Relaxed surfaces of SnO5Ba3 (P4/mmm)

Miller indices refer to the conventional cell with roughly a = 4.1 Å, c = 9.4 Å. A slab's termination, or an adsorbate's site, needn't be the most stable one. Unless it was free, the lattice is the bulk crystal's, which may come from another functional.

A (001) slab (6 Ba, 10 O and 2 Sn atoms), relaxed in r2SCAN with the first 7 atoms held:
18
Lattice="4.1181 0 0 0 4.1181 0 0 0 31.9492" pbc="T T F"
Ba 0 0 14.668
O 2.059 2.059 14.668
O 0 0 17.281
Ba 2.059 2.059 17.385
Sn 0 0 19.359
O 2.059 0 19.359
O 0 2.059 19.359
O 0 0 7.923
Ba 2.059 2.059 8.025
Sn 0 0 9.971
O 2.059 0 9.978
O 0 2.059 9.978
Ba 2.059 2.059 11.958
O 0 0 12.056
Ba 2.059 2.059 21.318
O 0 0 21.456
O 2.059 2.059 23.889
Ba 0 0 23.992

A (110) slab (12 Ba, 20 O and 4 Sn atoms), relaxed in r2SCAN:
36
Lattice="5.8238 0 0 0 9.3811 0 0 0 27.4477" pbc="T T F"
O 4.677 0 8.183
Ba 0.015 2.018 9.322
O 2.777 2.028 9.332
Ba 0.015 7.363 9.322
O 2.777 7.353 9.332
Sn 3.086 0 9.358
Ba 2.969 4.691 9.489
O 5.525 4.691 9.731
O 1.363 0 10.617
O 4.263 0 11.003
O 2.818 4.691 12.089
Sn 0.049 0 12.253
Ba 2.918 1.973 12.268
O 0.037 2.068 12.252
Ba 0.012 4.691 12.26
O 0.037 7.313 12.252
Ba 2.918 7.408 12.268
O 1.594 0 13.614
O 4.506 0 13.834
Sn 2.961 0 15.194
Ba 0.006 1.973 15.18
O 2.949 2.068 15.196
Ba 2.924 4.691 15.187
O 2.949 7.313 15.196
Ba 0.006 7.408 15.18
O 5.73 4.691 15.358
O 1.351 0 16.445
O 4.275 0 16.831
O 2.613 4.691 17.716
Ba 0.057 4.691 17.959
Sn 0.174 0 18.09
Ba 2.927 2.018 18.126
O 5.689 2.028 18.116
Ba 2.927 7.363 18.126
O 5.689 7.353 18.116
O 1.766 0 19.264

A (100) slab (9 Ba, 15 O and 3 Sn atoms), relaxed in r2SCAN with the first 9 atoms held:
27
Lattice="4.1181 0 0 0 9.3811 0 0 0 26.0952" pbc="T T F"
O 0 0 12.018
Ba 2.059 1.973 12.018
O 2.059 4.691 12.018
Ba 2.059 7.408 12.018
Sn 0 0 14.077
O 2.059 0 14.077
O 0 2.078 14.077
Ba 0 4.691 14.077
O 0 7.304 14.077
O 0 0 7.819
Ba 2.059 2.049 8.044
Ba 2.059 7.332 8.044
O 2.059 4.691 8.39
Sn 0 0 9.888
O 0 2.069 9.881
O 0 7.312 9.881
O 2.059 0 9.95
Ba 0 4.691 10.009
O 0 0 16.123
Ba 2.059 1.926 16.24
Ba 2.059 7.455 16.24
O 2.059 4.691 16.427
O 0 2.043 18.109
Ba 0 4.691 18.079
O 0 7.338 18.109
Sn 0 0 18.178
O 2.059 0 18.218

A (210) slab (18 Ba, 30 O and 6 Sn atoms), relaxed in r2SCAN with the first 18 atoms held:
54
Lattice="9.2083 0 0 0 9.3811 0 0 0 25.9291" pbc="T T F"
O 7.367 0 11.583
Ba 2.762 1.973 11.583
O 2.762 4.691 11.583
Ba 2.762 7.408 11.583
O 0.921 0 12.504
Sn 5.525 0 12.504
O 5.525 2.078 12.504
Ba 5.525 4.691 12.504
O 5.525 7.304 12.504
O 3.683 0 13.425
Ba 8.287 1.973 13.425
O 8.287 4.691 13.425
Ba 8.287 7.408 13.425
Sn 1.842 0 14.346
O 6.446 0 14.346
O 1.842 2.078 14.346
Ba 1.842 4.691 14.346
O 1.842 7.304 14.346
O 5.491 0 7.979
Ba 0.93 2.166 8.134
Ba 0.93 7.215 8.134
O 1.104 4.691 8.487
Sn 3.749 0 8.832
O 8.381 0 8.769
O 3.455 2.057 8.762
O 3.455 7.324 8.762
Ba 3.684 4.691 9.073
O 1.854 0 9.614
Ba 6.451 1.873 9.617
Ba 6.451 7.508 9.617
O 6.262 4.691 10.089
Sn 9.204 0 10.619
O 0.038 2.09 10.603
O 0.038 7.291 10.603
O 4.588 0 10.683
Ba 9.052 4.691 10.779
O 9.194 0 15.169
Ba 4.681 1.973 15.267
Ba 4.681 7.408 15.267
O 4.559 4.691 15.718
O 7.369 2.11 16.015
O 7.369 7.271 16.015
Ba 7.449 4.691 16.061
O 2.665 0 16.247
Sn 7.383 0 16.279
O 1.079 4.691 16.859
O 5.441 0 16.998
Ba 0.777 1.937 17.099
Ba 0.777 7.444 17.099
O 8.556 0 17.885
Ba 3.354 4.691 17.947
Sn 3.733 0 17.962
O 3.302 1.869 18.335
O 3.302 7.512 18.335
